Relaxed structures from a DFT study of gaseous TaF5(PMe3); name: pentafluoro(trimethylphosphine)tantalum

They can include metastable forms and fragments. An ion may have rearranged or come apart. Learned potentials proposed many of the starting structures.

The neutral form of TaF5(PMe3) (3 C, 5 F, 9 H, 1 P and 1 Ta atoms, singlet), relaxed in ωB97X-D3(BJ):
19
pbc="F F F"
Ta 1.235 -1.895 0.34
F 2.208 -3.483 0.564
F 0.608 -1.709 2.117
F -0.43 -2.674 -0.126
F 1.595 -1.628 -1.501
F 2.615 -0.665 0.746
C 0.79 1.839 -0.05
P -0.194 0.32 -0.043
C -1.48 0.569 1.206
C -1.06 0.29 -1.632
H 0.163 2.724 -0.235
H 1.301 1.939 0.918
H 1.559 1.76 -0.832
H -1.009 0.648 2.196
H -2.141 -0.31 1.214
H -2.071 1.474 1
H -0.318 0.191 -2.438
H -1.715 -0.593 -1.661
H -1.657 1.202 -1.783

The cation of TaF5(PMe3) (3 C, 5 F, 9 H, 1 P and 1 Ta atoms, charge +1, doublet), relaxed in ωB97X-D3(BJ):
19
pbc="F F F"
Ta 0.766 -2.27 2.056
F 2.583 -2.113 1.807
F 0.962 -3.323 3.567
F -0.159 -3.582 1.154
F -0.148 -0.978 3.018
F 0.504 -1.117 0.53
C 1.275 1.331 -1.432
P -0.495 1.428 -1.212
C -1.364 0.022 -1.889
C -0.981 1.818 0.464
H 1.748 2.252 -1.062
H 1.643 0.464 -0.858
H 1.51 1.196 -2.497
H -1.053 -0.875 -1.329
H -1.106 -0.098 -2.951
H -2.449 0.169 -1.787
H -2.07 1.964 0.51
H -0.692 0.977 1.117
H -0.473 2.735 0.794

The anion of TaF5(PMe3) (3 C, 5 F, 9 H, 1 P and 1 Ta atoms, charge -1, doublet), relaxed in ωB97X-D3(BJ):
19
pbc="F F F"
Ta -1.311 -0.479 -1.747
F -2.525 -0.766 -3.263
F -2.509 -1.63 -0.631
F -0.18 0.665 -2.94
F -0.092 -1.959 -1.985
F -2.136 1.116 -0.998
C -0.603 -0.012 1.894
P 0.202 0.041 0.256
C 0.912 1.722 0.232
C 1.658 -1.031 0.468
H 0.078 0.273 2.714
H -1.464 0.673 1.867
H -0.992 -1.027 2.058
H 0.078 2.437 0.175
H 1.506 1.832 -0.688
H 1.533 1.936 1.117
H 2.266 -0.739 1.34
H 2.264 -0.98 -0.448
H 1.315 -2.07 0.579

The neutral form of TaF4(PMe3) (3 C, 4 F, 9 H, 1 P and 1 Ta atoms, doublet), relaxed in ωB97X-D3(BJ):
18
pbc="F F F"
Ta 1.989 0.193 -1.315
F 0.867 1.216 -2.455
F 3.127 -0.296 -2.762
F 2.542 -1.303 -0.286
F 2.203 1.531 0.067
C 0.143 -0.446 1.828
P -0.201 -0.055 0.093
C -1.363 -1.335 -0.457
C -1.167 1.477 0.126
H 0.684 -1.402 1.877
H -0.782 -0.51 2.421
H 0.795 0.339 2.237
H -2.254 -1.372 0.188
H -1.672 -1.123 -1.492
H -0.86 -2.312 -0.439
H -1.454 1.74 -0.902
H -0.528 2.281 0.52
H -2.067 1.376 0.752

The cation of TaF4(PMe3) (3 C, 4 F, 9 H, 1 P and 1 Ta atoms, charge +1, singlet), relaxed in ωB97X-D3(BJ):
18
pbc="F F F"
Ta 1.942 0.256 -1.188
F 0.798 1.425 -2.087
F 2.176 -0.831 -2.642
F 2.418 -1.066 0.041
F 3.181 1.498 -0.674
C 0.066 -0.456 1.903
P -0.227 0.019 0.194
C -1.131 -1.315 -0.62
C -1.25 1.497 0.167
H 0.659 -1.381 1.935
H -0.9 -0.616 2.405
H 0.616 0.34 2.425
H -2.083 -1.485 -0.093
H -1.345 -1.045 -1.665
H -0.539 -2.242 -0.595
H -1.47 1.778 -0.872
H -0.723 2.327 0.66
H -2.19 1.297 0.704

The anion of TaF4(PMe3) (3 C, 4 F, 9 H, 1 P and 1 Ta atoms, charge -1, singlet), relaxed in ωB97X-D3(BJ):
18
pbc="F F F"
Ta 0.032 3.044 -1.073
F 0.197 4.135 -2.634
F -0.497 1.546 -2.15
F 0.566 4.504 0.043
F -0.137 1.919 0.483
C 1.357 -1.215 -0.457
P 0.011 -2.077 0.449
C 0.059 -1.141 2.033
C -1.45 -1.283 -0.333
H 2.329 -1.479 -0.01
H 1.228 -0.122 -0.435
H 1.363 -1.547 -1.507
H 0.981 -1.391 2.58
H -0.797 -1.438 2.66
H 0.022 -0.055 1.855
H -1.364 -0.187 -0.334
H -1.539 -1.627 -1.375
H -2.362 -1.586 0.205
